Relaxed structures from a DFT study of acac adsorbed on Al/Sc-terminated Al3Sc(111)

They can include metastable forms and reference structures, such as a clean host or a free molecule. Learned potentials proposed many of the starting structures, and made any amorphous part.

A slab (Al48C5H7O2Sc16), relaxed in rev-vdW-DF2 with the first 32 atoms held:
78
Lattice="11.5808 0 0 -5.7904 10.0292 0 0 0 25" pbc="T T F"
Sc 0 0 6
Al 2.895 0 6
Sc 5.79 0 6
Al 8.686 0 6
Al -1.448 2.507 6
Al 1.448 2.507 6
Al 4.343 2.507 6
Al 7.238 2.507 6
Sc -2.895 5.015 6
Al 0 5.015 6
Sc 2.895 5.015 6
Al 5.79 5.015 6
Al -4.343 7.522 6
Al -1.448 7.522 6
Al 1.448 7.522 6
Al 4.343 7.522 6
Al 1.448 0.836 8.364
Al 4.343 0.836 8.364
Al 7.238 0.836 8.364
Al 10.133 0.836 8.364
Sc 0 3.343 8.364
Al 2.895 3.343 8.364
Sc 5.79 3.343 8.364
Al 8.686 3.343 8.364
Al -1.448 5.85 8.364
Al 1.448 5.85 8.364
Al 4.343 5.85 8.364
Al 7.238 5.85 8.364
Sc -2.895 8.358 8.364
Al 0 8.358 8.364
Sc 2.895 8.358 8.364
Al 5.79 8.358 8.364
Sc 2.89 1.69 10.692
Sc 8.681 1.683 10.679
Al 1.391 4.15 10.744
Al 4.331 4.173 10.712
Sc 0.009 6.689 10.7
Al 2.875 6.709 10.744
Al 1.481 9.184 10.747
Al -0.008 1.692 10.78
Al 5.788 1.744 10.768
Al -1.438 4.175 10.779
Al 7.236 4.186 10.762
Al -2.89 6.714 10.81
Al -4.327 9.197 10.801
Al -1.449 9.202 10.751
Al 4.325 9.187 10.811
Sc 5.791 6.703 10.851
Sc 5.83 0.023 13.031
Sc 2.832 4.967 13.006
Al 8.661 0.037 13.115
Al 2.997 0.052 13.121
Al 5.663 4.859 13.071
Al -1.345 7.581 13.141
Al -1.446 2.521 13.244
Al 1.407 2.519 13.22
Al 7.238 2.505 13.191
Al -0.018 4.966 13.211
Sc 8.669 5.034 13.179
Al 1.444 7.505 13.232
Sc -5.77 10.008 13.176
Al 4.331 2.5 13.276
Al 4.147 7.49 13.328
Al -4.099 7.633 13.416
O 6.42 8.582 14.597
O 7.725 6.222 14.682
C 5.226 7.889 15.107
C 6.739 5.876 15.587
C 5.596 6.597 15.727
H 4.282 9.768 15.693
H 7.378 3.831 15.831
C 4.548 8.79 16.131
C 7.098 4.706 16.445
H 4.867 6.202 16.441
H 3.614 8.331 16.489
H 5.213 8.965 16.996
H 6.265 4.422 17.101
H 7.971 4.959 17.069

A slab (Al48C5H7O2Sc16), relaxed in rev-vdW-DF2 with the first 32 atoms held:
78
Lattice="11.5808 0 0 -5.7904 10.0292 0 0 0 25" pbc="T T F"
Sc 0 0 6
Al 2.895 0 6
Sc 5.79 0 6
Al 8.686 0 6
Al -1.448 2.507 6
Al 1.448 2.507 6
Al 4.343 2.507 6
Al 7.238 2.507 6
Sc -2.895 5.015 6
Al 0 5.015 6
Sc 2.895 5.015 6
Al 5.79 5.015 6
Al -4.343 7.522 6
Al -1.448 7.522 6
Al 1.448 7.522 6
Al 4.343 7.522 6
Al 1.448 0.836 8.364
Al 4.343 0.836 8.364
Al 7.238 0.836 8.364
Al 10.133 0.836 8.364
Sc 0 3.343 8.364
Al 2.895 3.343 8.364
Sc 5.79 3.343 8.364
Al 8.686 3.343 8.364
Al -1.448 5.85 8.364
Al 1.448 5.85 8.364
Al 4.343 5.85 8.364
Al 7.238 5.85 8.364
Sc -2.895 8.358 8.364
Al 0 8.358 8.364
Sc 2.895 8.358 8.364
Al 5.79 8.358 8.364
Sc 2.894 1.673 10.719
Sc 8.679 1.687 10.702
Al 7.225 4.167 10.737
Al -2.891 6.704 10.737
Sc -0.017 6.684 10.702
Al 1.438 9.199 10.737
Al -0.001 1.696 10.775
Al 5.783 1.728 10.768
Al -1.413 4.159 10.763
Al 1.426 4.168 10.776
Al 4.344 4.171 10.756
Al 2.867 6.708 10.788
Sc 5.76 6.704 10.807
Al -4.335 9.196 10.756
Al -1.5 9.171 10.768
Al 4.31 9.207 10.788
Sc 5.766 0.014 13.04
Sc -2.857 4.993 13.048
Al 8.609 0.014 13.113
Al 5.888 4.886 13.088
Sc 2.914 5.018 13.139
Al -4.182 7.503 13.088
Al 1.397 7.582 13.113
Sc 5.797 10.012 13.139
Al -1.415 2.52 13.237
Al 1.442 2.511 13.249
Al 4.359 2.505 13.248
Al 0.005 4.981 13.238
Al -2.885 10.017 13.247
Al 7.249 2.493 13.278
Al -1.429 7.52 13.278
Al 4.28 7.559 13.277
O 3.808 6.275 14.662
O 5.156 8.611 14.662
C 3.912 6.339 15.986
C 5.153 8.489 15.985
H 3.687 4.25 16.343
H -4.732 9.73 16.343
H 11.08 0.532 16.463
H 2.187 5.184 16.465
C 4.562 7.397 16.617
C 3.268 5.209 16.703
C 5.808 9.613 16.702
H 4.602 7.374 17.706
H 3.396 5.277 17.789
H 5.813 9.469 17.788

A slab (Al48C5H7O2Sc16), relaxed in rev-vdW-DF2 with the first 32 atoms held:
78
Lattice="11.5808 0 0 -5.7904 10.0292 0 0 0 25" pbc="T T F"
Sc 0 0 6
Al 2.895 0 6
Sc 5.79 0 6
Al 8.686 0 6
Al -1.448 2.507 6
Al 1.448 2.507 6
Al 4.343 2.507 6
Al 7.238 2.507 6
Sc -2.895 5.015 6
Al 0 5.015 6
Sc 2.895 5.015 6
Al 5.79 5.015 6
Al -4.343 7.522 6
Al -1.448 7.522 6
Al 1.448 7.522 6
Al 4.343 7.522 6
Al 1.448 0.836 8.364
Al 4.343 0.836 8.364
Al 7.238 0.836 8.364
Al 10.133 0.836 8.364
Sc 0 3.343 8.364
Al 2.895 3.343 8.364
Sc 5.79 3.343 8.364
Al 8.686 3.343 8.364
Al -1.448 5.85 8.364
Al 1.448 5.85 8.364
Al 4.343 5.85 8.364
Al 7.238 5.85 8.364
Sc -2.895 8.358 8.364
Al 0 8.358 8.364
Sc 2.895 8.358 8.364
Al 5.79 8.358 8.364
Al -0.022 1.694 10.745
Sc 8.682 1.673 10.729
Al -1.425 4.161 10.74
Sc -0.001 6.689 10.672
Sc 5.803 6.72 10.704
Al -4.355 9.2 10.7
Sc 2.881 1.7 10.79
Al 5.794 1.677 10.779
Al 1.425 4.173 10.811
Al 4.363 4.188 10.802
Al 7.22 4.175 10.761
Al -2.888 6.74 10.762
Al 2.898 6.699 10.788
Al -1.472 9.196 10.792
Al 1.464 9.177 10.775
Al 4.29 9.168 10.752
Sc -2.868 5.007 13.027
Sc 5.765 9.989 13.011
Al -0.031 5.023 13.097
Al 5.899 5.08 13.131
Al -2.971 9.97 13.088
Sc 0.006 10 13.134
Al 7.266 2.516 13.226
Al 10.14 2.478 13.238
Sc 2.926 4.977 13.187
Al -1.434 7.462 13.172
Al 1.461 7.525 13.233
Al 4.322 7.528 13.239
Al 4.512 2.541 13.256
Al -4.283 7.549 13.273
Al 2.893 9.98 13.251
Al 1.276 2.471 13.393
O 4.16 0.832 14.334
O 3.665 3.529 14.552
C 2.412 3 15.142
H 1.659 5.036 15.509
C 3.602 0.828 15.628
C 2.722 1.794 15.952
C 1.842 4.086 16.047
H -1.917 8.758 15.987
H 0.868 3.771 16.454
C -1.732 9.728 16.482
H -0.645 9.796 16.665
H 2.237 1.714 16.929
H 2.531 4.298 16.884
H -2.249 9.739 17.45

A slab (Al48C5H7O2Sc16), relaxed in rev-vdW-DF2 with the first 32 atoms held:
78
Lattice="11.5808 0 0 -5.7904 10.0292 0 0 0 25" pbc="T T F"
Sc 0 0 6
Al 2.895 0 6
Sc 5.79 0 6
Al 8.686 0 6
Al -1.448 2.507 6
Al 1.448 2.507 6
Al 4.343 2.507 6
Al 7.238 2.507 6
Sc -2.895 5.015 6
Al 0 5.015 6
Sc 2.895 5.015 6
Al 5.79 5.015 6
Al -4.343 7.522 6
Al -1.448 7.522 6
Al 1.448 7.522 6
Al 4.343 7.522 6
Al 1.448 0.836 8.364
Al 4.343 0.836 8.364
Al 7.238 0.836 8.364
Al 10.133 0.836 8.364
Sc 0 3.343 8.364
Al 2.895 3.343 8.364
Sc 5.79 3.343 8.364
Al 8.686 3.343 8.364
Al -1.448 5.85 8.364
Al 1.448 5.85 8.364
Al 4.343 5.85 8.364
Al 7.238 5.85 8.364
Sc -2.895 8.358 8.364
Al 0 8.358 8.364
Sc 2.895 8.358 8.364
Al 5.79 8.358 8.364
Al -0.002 1.71 10.748
Sc 8.701 1.686 10.698
Al -1.38 4.161 10.747
Al 7.271 4.185 10.706
Sc -0.006 6.684 10.709
Al -4.349 9.175 10.726
Al 4.305 9.196 10.729
Sc 2.911 1.666 10.783
Al 5.802 1.695 10.792
Al 1.464 4.183 10.77
Al 4.392 4.169 10.844
Al -2.902 6.741 10.761
Al 2.885 6.693 10.782
Sc 5.776 6.68 10.751
Al -1.457 9.18 10.755
Al 1.475 9.178 10.785
Sc -2.844 5.034 13.01
Sc 5.728 10.028 13.028
Sc 5.751 0.022 13.139
Al 1.308 2.495 13.134
Al 7.309 2.594 13.096
Al 4.233 7.683 13.098
Al -3.039 9.867 13.096
Al 8.636 0.029 13.238
Al -0.017 4.999 13.21
Sc 2.957 5 13.222
Al 5.944 5.015 13.238
Al -1.443 7.511 13.249
Al 1.435 7.555 13.245
Al -1.444 2.535 13.256
Al 4.182 2.485 13.304
Al 7.215 7.498 13.274
O 4.827 1.248 14.623
O 4.662 5.213 14.561
C 4.099 3.944 15.024
H 2.087 4.905 15.304
C 5.317 1.882 15.739
C 2.866 4.313 15.85
C 5.051 3.192 15.897
H 7.024 0.644 16.07
H 2.362 3.413 16.226
C 6.149 1.027 16.628
H 3.174 4.954 16.695
H 5.458 3.731 16.759
H 5.573 0.151 16.968
H 6.504 1.587 17.502

A slab (Al48C5H7O2Sc16), relaxed in rev-vdW-DF2 with the first 32 atoms held:
78
Lattice="11.5808 0 0 -5.7904 10.0292 0 0 0 25" pbc="T T F"
Sc 0 0 6
Al 2.895 0 6
Sc 5.79 0 6
Al 8.686 0 6
Al -1.448 2.507 6
Al 1.448 2.507 6
Al 4.343 2.507 6
Al 7.238 2.507 6
Sc -2.895 5.015 6
Al 0 5.015 6
Sc 2.895 5.015 6
Al 5.79 5.015 6
Al -4.343 7.522 6
Al -1.448 7.522 6
Al 1.448 7.522 6
Al 4.343 7.522 6
Al 1.448 0.836 8.364
Al 4.343 0.836 8.364
Al 7.238 0.836 8.364
Al 10.133 0.836 8.364
Sc 0 3.343 8.364
Al 2.895 3.343 8.364
Sc 5.79 3.343 8.364
Al 8.686 3.343 8.364
Al -1.448 5.85 8.364
Al 1.448 5.85 8.364
Al 4.343 5.85 8.364
Al 7.238 5.85 8.364
Sc -2.895 8.358 8.364
Al 0 8.358 8.364
Sc 2.895 8.358 8.364
Al 5.79 8.358 8.364
Sc 2.886 1.675 10.664
Al 5.785 1.705 10.733
Sc 8.671 1.71 10.691
Al 7.234 4.183 10.715
Al -2.896 6.694 10.73
Sc -0.021 6.686 10.73
Al -1.475 9.177 10.737
Al 1.469 9.18 10.748
Al -0.003 1.679 10.79
Al -1.398 4.156 10.753
Al 1.427 4.165 10.784
Al 4.372 4.172 10.813
Al 2.867 6.694 10.781
Sc 5.772 6.704 10.804
Al -4.322 9.167 10.826
Al 4.319 9.207 10.807
Sc -2.87 4.995 13.02
Sc 0.002 10.012 13.025
Al 2.976 0.022 13.109
Al 8.61 0.077 13.075
Al 4.36 2.396 13.1
Al -1.424 2.537 13.211
Al 1.43 2.505 13.21
Al 7.199 2.538 13.223
Sc 2.919 4.987 13.173
Al 5.88 4.961 13.165
Al -1.486 7.519 13.234
Al 1.395 7.495 13.231
Sc -5.764 9.989 13.221
Al -0.004 4.969 13.255
Al -4.233 7.461 13.3
Al 4.097 7.653 13.252
O 4.521 5.205 14.514
O 6.5 8.501 14.571
C 5.141 8.065 15.051
H 10.382 0.174 15.345
C 4.971 5.617 15.752
C 4.628 9.236 15.893
C 5.297 6.901 15.975
H 3.598 9.045 16.23
H 5.778 3.728 16.353
C 5.093 4.502 16.737
H 5.278 9.389 16.773
H 4.113 4.018 16.885
H 5.695 7.135 16.971
H 5.464 4.866 17.703
